Relaxed structures from a DFT study of SiHI2 adsorbed on Si-terminated IrSi(011) (axes b < a < c)

They can include metastable forms and reference structures, such as a clean host or a free molecule. Learned potentials proposed many of the starting structures, and made any amorphous part.

A slab (HI2Ir48Si49), relaxed in rev-vdW-DF2 with the first 48 atoms held:
100
Lattice="13.176 0 0 -5.5698 11.9409 0 0 0 22.5" pbc="T T F"
Si 6.923 2.416 6
Si -0.296 2.818 6
Si 2.237 5.401 6
Si 8.194 5.803 6
Si -2.449 8.386 6
Si 3.507 8.788 6
Si 6.04 11.371 6
Si -1.179 11.774 6
Ir 0.398 0.6 6.788
Ir 4.62 2.107 6.788
Ir 8.888 3.585 6.788
Ir -0.066 5.092 6.788
Ir 4.201 6.571 6.788
Ir 8.423 8.078 6.788
Ir -0.485 9.556 6.788
Ir 3.737 11.063 6.788
Ir 6.696 0.194 7.05
Ir 10.963 1.672 7.05
Ir 2.009 3.179 7.05
Ir 6.277 4.657 7.05
Ir -2.677 6.164 7.05
Ir 1.59 7.643 7.05
Ir 5.812 9.15 7.05
Ir -3.096 10.628 7.05
Si 2.703 0.961 7.837
Si 8.66 1.364 7.837
Si 11.193 3.947 7.837
Si 3.973 4.349 7.837
Si 6.506 6.932 7.837
Si -0.713 7.334 7.837
Si 1.82 9.917 7.837
Si 7.777 10.319 7.837
Si 12.434 0.724 8.916
Si 5.215 1.126 8.916
Si 7.747 3.709 8.916
Si 0.528 4.111 8.916
Si 3.061 6.694 8.916
Si 9.018 7.096 8.916
Si -1.625 9.68 8.916
Si 4.331 10.082 8.916
Ir 10.131 0.415 9.704
Ir 1.222 1.894 9.704
Ir 5.444 3.401 9.704
Ir 9.712 4.879 9.704
Ir 0.758 6.386 9.704
Ir 5.025 7.864 9.704
Ir -3.929 9.371 9.704
Ir 0.339 10.849 9.704
Ir 7.524 1.502 9.915
Ir -1.377 2.973 9.909
Ir 2.841 4.489 9.909
Ir 7.102 5.965 9.916
Ir -1.851 7.47 9.902
Ir 6.646 10.462 9.913
Ir -2.257 11.936 9.916
Ir 2.421 8.948 9.959
Si 3.521 2.276 10.741
Si -1.172 5.258 10.731
Si 7.323 8.242 10.746
Si 0.112 8.634 10.724
Si 2.625 11.245 10.749
Si -4.549 11.607 10.745
Si 9.508 2.654 10.75
Si 4.784 5.649 10.819
Si 0.131 2.151 11.877
Si 6.16 2.52 11.872
Si 8.594 5.136 11.877
Si 1.481 5.505 11.859
Si 3.951 8.133 11.855
Si -3.204 8.486 11.877
Si -0.744 11.119 11.876
Si 5.279 11.479 11.884
Ir 6.863 0.319 12.623
Ir 11.003 1.874 12.606
Ir 2.189 3.301 12.575
Ir 6.287 4.862 12.619
Ir -2.519 6.261 12.572
Ir 5.989 9.26 12.598
Ir -3.04 10.816 12.596
Ir 1.677 7.812 12.705
Ir 4.208 1.353 12.811
Ir 8.388 2.9 12.813
Ir -0.465 4.348 12.772
Ir 8.031 7.334 12.814
Ir -0.957 8.846 12.815
Ir 3.328 10.323 12.793
Ir 7.521 11.852 12.817
Ir 3.711 5.895 13.106
Si 9.125 0.66 13.414
Si 1.886 1.078 13.422
Si 4.458 3.606 13.43
Si 10.368 4.065 13.415
Si 5.751 7.063 13.448
Si 8.251 9.618 13.408
Si 0.971 10.07 13.432
Si -0.318 6.614 13.487
H 3.245 5.668 14.832
Si 2.455 7.156 14.768
I 0.361 6.31 16.16
I 3.653 8.604 16.39

A slab (HI2Ir48Si49), relaxed in rev-vdW-DF2 with the first 48 atoms held:
100
Lattice="13.176 0 0 -5.5698 11.9409 0 0 0 22.5" pbc="T T F"
Si 6.923 2.416 6
Si -0.296 2.818 6
Si 2.237 5.401 6
Si 8.194 5.803 6
Si -2.449 8.386 6
Si 3.507 8.788 6
Si 6.04 11.371 6
Si -1.179 11.774 6
Ir 0.398 0.6 6.788
Ir 4.62 2.107 6.788
Ir 8.888 3.585 6.788
Ir -0.066 5.092 6.788
Ir 4.201 6.571 6.788
Ir 8.423 8.078 6.788
Ir -0.485 9.556 6.788
Ir 3.737 11.063 6.788
Ir 6.696 0.194 7.05
Ir 10.963 1.672 7.05
Ir 2.009 3.179 7.05
Ir 6.277 4.657 7.05
Ir -2.677 6.164 7.05
Ir 1.59 7.643 7.05
Ir 5.812 9.15 7.05
Ir -3.096 10.628 7.05
Si 2.703 0.961 7.837
Si 8.66 1.364 7.837
Si 11.193 3.947 7.837
Si 3.973 4.349 7.837
Si 6.506 6.932 7.837
Si -0.713 7.334 7.837
Si 1.82 9.917 7.837
Si 7.777 10.319 7.837
Si 12.434 0.724 8.916
Si 5.215 1.126 8.916
Si 7.747 3.709 8.916
Si 0.528 4.111 8.916
Si 3.061 6.694 8.916
Si 9.018 7.096 8.916
Si -1.625 9.68 8.916
Si 4.331 10.082 8.916
Ir 10.131 0.415 9.704
Ir 1.222 1.894 9.704
Ir 5.444 3.401 9.704
Ir 9.712 4.879 9.704
Ir 0.758 6.386 9.704
Ir 5.025 7.864 9.704
Ir -3.929 9.371 9.704
Ir 0.339 10.849 9.704
Ir 7.517 1.495 9.905
Ir -1.384 2.976 9.944
Ir 2.839 4.487 9.919
Ir 7.113 5.961 9.907
Ir -1.857 7.476 9.912
Ir 2.427 8.941 9.906
Ir -2.253 11.935 9.894
Ir 6.659 10.476 9.951
Si 3.517 2.27 10.748
Si 9.479 2.662 10.716
Si -1.179 5.27 10.732
Si 4.823 5.639 10.738
Si 0.134 8.622 10.733
Si 2.62 11.225 10.731
Si -4.539 11.618 10.705
Si 7.297 8.246 10.768
Si 0.118 2.12 11.855
Si 6.147 2.482 11.884
Si 8.597 5.115 11.879
Si 1.455 5.47 11.884
Si 3.933 8.102 11.888
Si -3.288 8.468 11.912
Si -0.791 11.087 11.875
Si 5.238 11.421 11.863
Ir -3.124 10.814 12.501
Ir 6.834 0.263 12.591
Ir 2.148 3.243 12.605
Ir 6.299 4.816 12.575
Ir -2.531 6.251 12.585
Ir 1.603 7.816 12.578
Ir 5.965 9.221 12.64
Ir 11.023 1.804 12.668
Ir 4.198 1.337 12.807
Ir 8.397 2.844 12.802
Ir -0.494 4.318 12.773
Ir 3.688 5.849 12.793
Ir 7.995 7.298 12.789
Ir -1.025 8.841 12.774
Ir 3.304 10.29 12.766
Ir 7.461 11.755 12.956
Si 1.88 1.019 13.41
Si 4.416 3.617 13.409
Si 10.337 4.051 13.413
Si -0.275 6.601 13.393
Si 5.663 7.011 13.433
Si 0.955 9.997 13.41
Si 9.053 0.615 13.502
Si 8.221 9.556 13.664
Si 11.933 0.98 14.65
H -0.585 1.767 15.739
I 9.911 0.07 16.076
I 8.71 9.237 16.096

A slab (HI2Ir48Si49), relaxed in rev-vdW-DF2 with the first 48 atoms held:
100
Lattice="13.176 0 0 -5.5698 11.9409 0 0 0 22.5" pbc="T T F"
Si 6.923 2.416 6
Si -0.296 2.818 6
Si 2.237 5.401 6
Si 8.194 5.803 6
Si -2.449 8.386 6
Si 3.507 8.788 6
Si 6.04 11.371 6
Si -1.179 11.774 6
Ir 0.398 0.6 6.788
Ir 4.62 2.107 6.788
Ir 8.888 3.585 6.788
Ir -0.066 5.092 6.788
Ir 4.201 6.571 6.788
Ir 8.423 8.078 6.788
Ir -0.485 9.556 6.788
Ir 3.737 11.063 6.788
Ir 6.696 0.194 7.05
Ir 10.963 1.672 7.05
Ir 2.009 3.179 7.05
Ir 6.277 4.657 7.05
Ir -2.677 6.164 7.05
Ir 1.59 7.643 7.05
Ir 5.812 9.15 7.05
Ir -3.096 10.628 7.05
Si 2.703 0.961 7.837
Si 8.66 1.364 7.837
Si 11.193 3.947 7.837
Si 3.973 4.349 7.837
Si 6.506 6.932 7.837
Si -0.713 7.334 7.837
Si 1.82 9.917 7.837
Si 7.777 10.319 7.837
Si 12.434 0.724 8.916
Si 5.215 1.126 8.916
Si 7.747 3.709 8.916
Si 0.528 4.111 8.916
Si 3.061 6.694 8.916
Si 9.018 7.096 8.916
Si -1.625 9.68 8.916
Si 4.331 10.082 8.916
Ir 10.131 0.415 9.704
Ir 1.222 1.894 9.704
Ir 5.444 3.401 9.704
Ir 9.712 4.879 9.704
Ir 0.758 6.386 9.704
Ir 5.025 7.864 9.704
Ir -3.929 9.371 9.704
Ir 0.339 10.849 9.704
Ir 7.521 1.506 9.912
Ir -1.378 2.974 9.907
Ir 2.834 4.492 9.905
Ir 7.116 5.967 9.913
Ir -1.848 7.472 9.911
Ir 6.641 10.458 9.906
Ir -2.259 11.934 9.913
Ir 2.42 8.947 9.978
Si 3.512 2.277 10.743
Si -1.179 5.26 10.74
Si 4.826 5.634 10.727
Si 0.119 8.624 10.747
Si 2.623 11.251 10.739
Si -4.555 11.606 10.742
Si 9.507 2.655 10.75
Si 7.317 8.245 10.76
Si 0.12 2.153 11.881
Si 6.147 2.526 11.882
Si 8.6 5.146 11.89
Si 1.447 5.532 11.884
Si 3.947 8.127 11.872
Si -3.222 8.476 11.888
Si -0.765 11.12 11.868
Si 5.266 11.473 11.885
Ir 6.853 0.325 12.597
Ir 10.996 1.87 12.6
Ir 2.167 3.292 12.581
Ir 6.294 4.851 12.594
Ir -2.525 6.268 12.598
Ir 5.982 9.27 12.597
Ir -3.057 10.806 12.587
Ir 4.205 1.362 12.807
Ir 8.386 2.898 12.813
Ir -0.48 4.352 12.783
Ir 3.707 5.859 12.773
Ir 8 7.328 12.832
Ir 1.699 7.823 12.818
Ir -0.961 8.849 12.826
Ir 3.317 10.325 12.788
Ir 7.51 11.849 12.808
Si 9.116 0.655 13.414
Si 1.875 1.073 13.405
Si 4.425 3.639 13.424
Si 10.36 4.061 13.422
Si 8.232 9.612 13.426
Si 0.954 10.098 13.419
Si -0.308 6.609 13.511
Si 5.671 7.044 13.462
Si 2.12 7.816 15.07
H 1.758 8.951 15.981
I 4.431 7.352 16.123
I 0.463 6.117 16.202

A slab (HI2Ir48Si49), relaxed in rev-vdW-DF2 with the first 48 atoms held:
100
Lattice="13.176 0 0 -5.5698 11.9409 0 0 0 22.5" pbc="T T F"
Si 6.923 2.416 6
Si -0.296 2.818 6
Si 2.237 5.401 6
Si 8.194 5.803 6
Si -2.449 8.386 6
Si 3.507 8.788 6
Si 6.04 11.371 6
Si -1.179 11.774 6
Ir 0.398 0.6 6.788
Ir 4.62 2.107 6.788
Ir 8.888 3.585 6.788
Ir -0.066 5.092 6.788
Ir 4.201 6.571 6.788
Ir 8.423 8.078 6.788
Ir -0.485 9.556 6.788
Ir 3.737 11.063 6.788
Ir 6.696 0.194 7.05
Ir 10.963 1.672 7.05
Ir 2.009 3.179 7.05
Ir 6.277 4.657 7.05
Ir -2.677 6.164 7.05
Ir 1.59 7.643 7.05
Ir 5.812 9.15 7.05
Ir -3.096 10.628 7.05
Si 2.703 0.961 7.837
Si 8.66 1.364 7.837
Si 11.193 3.947 7.837
Si 3.973 4.349 7.837
Si 6.506 6.932 7.837
Si -0.713 7.334 7.837
Si 1.82 9.917 7.837
Si 7.777 10.319 7.837
Si 12.434 0.724 8.916
Si 5.215 1.126 8.916
Si 7.747 3.709 8.916
Si 0.528 4.111 8.916
Si 3.061 6.694 8.916
Si 9.018 7.096 8.916
Si -1.625 9.68 8.916
Si 4.331 10.082 8.916
Ir 10.131 0.415 9.704
Ir 1.222 1.894 9.704
Ir 5.444 3.401 9.704
Ir 9.712 4.879 9.704
Ir 0.758 6.386 9.704
Ir 5.025 7.864 9.704
Ir -3.929 9.371 9.704
Ir 0.339 10.849 9.704
Ir 7.528 1.508 9.913
Ir -1.377 2.976 9.907
Ir 2.836 4.486 9.906
Ir 7.111 5.961 9.911
Ir -1.848 7.475 9.913
Ir 2.431 8.945 9.904
Ir -2.256 11.931 9.912
Ir 6.644 10.453 9.978
Si -1.174 5.256 10.742
Si 4.824 5.633 10.739
Si 7.323 8.231 10.747
Si 0.137 8.624 10.743
Si 2.624 11.233 10.727
Si -4.53 11.611 10.739
Si 3.516 2.275 10.75
Si 9.508 2.653 10.759
Si 0.123 2.159 11.885
Si 6.156 2.506 11.89
Si 8.602 5.141 11.887
Si 1.459 5.496 11.881
Si 3.961 8.128 11.884
Si -3.216 8.485 11.869
Si -0.751 11.117 11.882
Si 5.256 11.491 11.871
Ir 6.864 0.292 12.594
Ir 11 1.877 12.598
Ir 2.175 3.292 12.6
Ir 6.306 4.84 12.597
Ir -2.532 6.276 12.587
Ir 1.625 7.833 12.58
Ir -3.044 10.826 12.597
Ir 4.21 1.362 12.813
Ir 8.388 2.885 12.831
Ir -0.484 4.352 12.808
Ir 3.704 5.883 12.781
Ir 7.984 7.347 12.827
Ir -0.984 8.865 12.807
Ir 5.93 9.325 12.816
Ir 3.301 10.315 12.774
Ir 7.514 11.848 12.789
Si 1.868 1.075 13.414
Si 4.429 3.643 13.422
Si 10.359 4.061 13.426
Si -0.262 6.631 13.405
Si 8.306 9.611 13.418
Si 0.986 10.026 13.423
Si 9.115 0.655 13.46
Si 5.678 6.992 13.512
Si 5.747 9.702 15.068
H 6.927 9.849 15.98
I 4.343 11.59 16.128
I 4.915 7.472 16.195

A slab (HI2Ir48Si49), relaxed in rev-vdW-DF2 with the first 48 atoms held:
100
Lattice="13.176 0 0 -5.5698 11.9409 0 0 0 22.5" pbc="T T F"
Si 6.923 2.416 6
Si -0.296 2.818 6
Si 2.237 5.401 6
Si 8.194 5.803 6
Si -2.449 8.386 6
Si 3.507 8.788 6
Si 6.04 11.371 6
Si -1.179 11.774 6
Ir 0.398 0.6 6.788
Ir 4.62 2.107 6.788
Ir 8.888 3.585 6.788
Ir -0.066 5.092 6.788
Ir 4.201 6.571 6.788
Ir 8.423 8.078 6.788
Ir -0.485 9.556 6.788
Ir 3.737 11.063 6.788
Ir 6.696 0.194 7.05
Ir 10.963 1.672 7.05
Ir 2.009 3.179 7.05
Ir 6.277 4.657 7.05
Ir -2.677 6.164 7.05
Ir 1.59 7.643 7.05
Ir 5.812 9.15 7.05
Ir -3.096 10.628 7.05
Si 2.703 0.961 7.837
Si 8.66 1.364 7.837
Si 11.193 3.947 7.837
Si 3.973 4.349 7.837
Si 6.506 6.932 7.837
Si -0.713 7.334 7.837
Si 1.82 9.917 7.837
Si 7.777 10.319 7.837
Si 12.434 0.724 8.916
Si 5.215 1.126 8.916
Si 7.747 3.709 8.916
Si 0.528 4.111 8.916
Si 3.061 6.694 8.916
Si 9.018 7.096 8.916
Si -1.625 9.68 8.916
Si 4.331 10.082 8.916
Ir 10.131 0.415 9.704
Ir 1.222 1.894 9.704
Ir 5.444 3.401 9.704
Ir 9.712 4.879 9.704
Ir 0.758 6.386 9.704
Ir 5.025 7.864 9.704
Ir -3.929 9.371 9.704
Ir 0.339 10.849 9.704
Ir 7.543 1.52 9.94
Ir -1.374 2.979 9.911
Ir 2.83 4.478 9.899
Ir 7.105 5.959 9.945
Ir -1.847 7.476 9.916
Ir 2.435 8.957 9.913
Ir 6.636 10.462 9.896
Ir -2.262 11.926 9.908
Si 3.512 2.268 10.733
Si 9.51 2.661 10.74
Si -1.168 5.258 10.746
Si 4.796 5.65 10.727
Si 7.303 8.257 10.732
Si 0.139 8.626 10.733
Si -4.553 11.605 10.746
Si 2.62 11.233 10.756
Si 0.099 2.143 11.884
Si 6.153 2.499 11.872
Si 8.614 5.122 11.858
Si 1.475 5.478 11.882
Si 3.961 8.092 11.911
Si -3.232 8.48 11.888
Si -0.763 11.098 11.88
Si 5.248 11.467 11.879
Ir 6.851 0.287 12.613
Ir 10.941 1.873 12.565
Ir 2.164 3.263 12.582
Ir -2.525 6.257 12.592
Ir 1.632 7.816 12.562
Ir 5.982 9.269 12.563
Ir -3.076 10.814 12.602
Ir 6.344 4.821 12.681
Ir 4.21 1.353 12.772
Ir -0.478 4.338 12.81
Ir 3.719 5.848 12.79
Ir 7.987 7.308 12.763
Ir -0.987 8.846 12.793
Ir 3.323 10.289 12.807
Ir 7.483 11.848 12.798
Ir 8.377 2.864 13.06
Si 1.861 1.062 13.409
Si 10.392 4.061 13.432
Si -0.252 6.622 13.404
Si 8.215 9.587 13.41
Si 0.988 10.004 13.413
Si 9.102 0.612 13.469
Si 4.38 3.623 13.497
Si 5.668 7.058 13.593
Si 7.21 4.059 14.696
H 7.824 4.861 15.798
I 5.19 3.075 16.083
I 5.327 7.411 16.05
